Relaxed surfaces of Mg2ZrIr3 (Cmmm)

Miller indices refer to the conventional cell with roughly a = 4.5 Å, b = 13.6 Å, c = 6.3 Å. A slab's termination, or an adsorbate's site, needn't be the most stable one. Unless it was free, the lattice is the bulk crystal's, which may come from another functional.

A (010) slab (12 Ir, 8 Mg and 4 Zr atoms), relaxed in RPBE with the first 8 atoms held:
24
Lattice="4.5464 0 0 0 6.3653 0 0 0 26.4112" pbc="T T F"
Mg 0 0 12.023
Ir 2.273 1.577 12.027
Ir 2.273 4.788 12.027
Zr 0 3.183 12.105
Mg 2.273 0 14.306
Ir 0 1.544 14.306
Mg 2.273 3.183 14.306
Ir 0 4.821 14.306
Mg 0 3.183 7.354
Mg 0 0 7.467
Ir 2.273 1.541 7.639
Ir 2.273 4.825 7.639
Zr 2.273 3.183 9.664
Mg 2.273 0 9.814
Ir 0 1.579 9.792
Ir 0 4.786 9.792
Mg 0 0 16.547
Zr 0 3.183 16.524
Ir 2.273 1.586 16.623
Ir 2.273 4.779 16.623
Ir 0 1.566 18.714
Ir 0 4.799 18.714
Zr 2.273 3.183 18.92
Mg 2.273 0 19.03

A (010) slab with H added as an adsorbate (1 H, 24 Ir, 16 Mg and 8 Zr atoms), relaxed in RPBE with the first 32 atoms held:
49
Lattice="4.5464 6.3653 0 -4.5464 6.3653 0 0 0 26.4112" pbc="T T F"
Mg 0 3.183 6.104
Mg 0 9.548 6.104
Mg 0 0 6.217
Mg 0 6.365 6.217
Ir -2.273 4.825 6.389
Ir 2.273 4.825 6.389
Ir -2.273 7.906 6.389
Ir 2.273 7.906 6.389
Zr -2.273 3.183 8.414
Zr 2.273 3.183 8.414
Ir 0 1.579 8.542
Ir 0 4.786 8.542
Ir 0 7.944 8.542
Ir 0 11.151 8.542
Mg -2.273 6.365 8.564
Mg 2.273 6.365 8.564
Mg 0 0 10.773
Ir -2.273 4.788 10.777
Ir 2.273 4.788 10.777
Mg 0 6.365 10.773
Ir -2.273 7.942 10.777
Ir 2.273 7.942 10.777
Zr 0 3.183 10.855
Zr 0 9.548 10.855
Ir 0 1.544 13.056
Mg -2.273 3.183 13.056
Mg 2.273 3.183 13.056
Ir 0 4.821 13.056
Mg -2.273 6.365 13.056
Mg 2.273 6.365 13.056
Ir 0 7.91 13.056
Ir 0 11.186 13.056
Zr -0.038 3.17 15.269
Mg -0.033 6.372 15.319
Mg 4.514 6.359 15.291
Zr -0.029 9.56 15.269
Ir -2.275 4.787 15.396
Ir 2.225 4.775 15.373
Ir -2.304 7.954 15.375
Ir 2.231 7.951 15.368
Ir -0.088 1.542 17.456
Ir -0.128 4.795 17.516
Ir -0.085 8.005 17.473
Ir -0.084 11.175 17.466
Zr 2.206 3.2 17.668
Mg 2.173 6.376 17.748
Zr 2.219 9.566 17.685
Mg -2.344 6.384 17.794
H 0.906 4.795 18.837

A (010) slab with H added as an adsorbate (1 H, 24 Ir, 16 Mg and 8 Zr atoms), relaxed in RPBE with the first 32 atoms held:
49
Lattice="4.5464 6.3653 0 -4.5464 6.3653 0 0 0 26.4112" pbc="T T F"
Mg -2.273 6.365 6.131
Mg 2.273 6.365 6.131
Zr -2.273 3.183 6.241
Zr 2.273 3.183 6.241
Ir 0 1.566 6.447
Ir 0 4.799 6.447
Ir 0 7.931 6.447
Ir 0 11.165 6.447
Ir -2.273 4.779 8.538
Ir 2.273 4.779 8.538
Ir -2.273 7.952 8.538
Ir 2.273 7.952 8.538
Mg 0 0 8.615
Zr 0 3.183 8.638
Mg 0 6.365 8.615
Zr 0 9.548 8.638
Ir 0 1.544 10.855
Mg -2.273 3.183 10.855
Mg 2.273 3.183 10.855
Ir 0 4.821 10.855
Mg -2.273 6.365 10.855
Mg 2.273 6.365 10.855
Ir 0 7.91 10.855
Ir 0 11.186 10.855
Mg 0 0 13.138
Zr 0 3.183 13.056
Ir -2.273 4.788 13.134
Ir 2.273 4.788 13.134
Mg 0 6.365 13.138
Ir -2.273 7.942 13.134
Ir 2.273 7.942 13.134
Zr 0 9.548 13.056
Mg -2.273 6.356 15.345
Mg 2.273 6.375 15.345
Ir 0 1.585 15.372
Ir 0 4.78 15.372
Ir 0 7.95 15.372
Ir 0 11.145 15.372
Zr -2.273 3.183 15.484
Zr 2.273 3.183 15.496
Ir 2.272 4.866 17.517
Ir -2.274 7.865 17.517
Ir -2.274 4.791 17.588
Ir 2.272 7.94 17.588
Mg -0.001 6.365 17.712
Mg 4.546 6.365 17.712
Mg 0.056 3.183 17.804
Mg -0.057 9.548 17.804
H 2.272 9.548 18.465

A (010) slab with H added as an adsorbate (1 H, 24 Ir, 16 Mg and 8 Zr atoms), relaxed in RPBE with the first 32 atoms held:
49
Lattice="4.5464 6.3653 0 -4.5464 6.3653 0 0 0 26.4112" pbc="T T F"
Mg -2.273 6.365 6.131
Mg 2.273 6.365 6.131
Zr -2.273 3.183 6.241
Zr 2.273 3.183 6.241
Ir 0 1.566 6.447
Ir 0 4.799 6.447
Ir 0 7.931 6.447
Ir 0 11.165 6.447
Ir -2.273 4.779 8.538
Ir 2.273 4.779 8.538
Ir -2.273 7.952 8.538
Ir 2.273 7.952 8.538
Mg 0 0 8.615
Zr 0 3.183 8.638
Mg 0 6.365 8.615
Zr 0 9.548 8.638
Ir 0 1.544 10.855
Mg -2.273 3.183 10.855
Mg 2.273 3.183 10.855
Ir 0 4.821 10.855
Mg -2.273 6.365 10.855
Mg 2.273 6.365 10.855
Ir 0 7.91 10.855
Ir 0 11.186 10.855
Mg 0 0 13.138
Zr 0 3.183 13.056
Ir -2.273 4.788 13.134
Ir 2.273 4.788 13.134
Mg 0 6.365 13.138
Ir -2.273 7.942 13.134
Ir 2.273 7.942 13.134
Zr 0 9.548 13.056
Mg -2.265 6.376 15.327
Ir -0.014 1.579 15.368
Ir 0.003 4.775 15.376
Mg 2.268 6.356 15.367
Ir 0.036 7.944 15.388
Ir -0.006 11.155 15.383
Zr -2.277 3.204 15.494
Zr -2.269 9.529 15.484
Ir 2.194 4.749 17.533
Ir -2.364 4.889 17.504
Ir -2.33 7.886 17.515
Ir 2.182 7.912 17.573
Mg -0.039 6.347 17.71
Mg 4.423 6.381 17.73
Mg -0.086 3.164 17.81
Mg -0.039 9.548 17.813
H 3.22 7.99 18.861
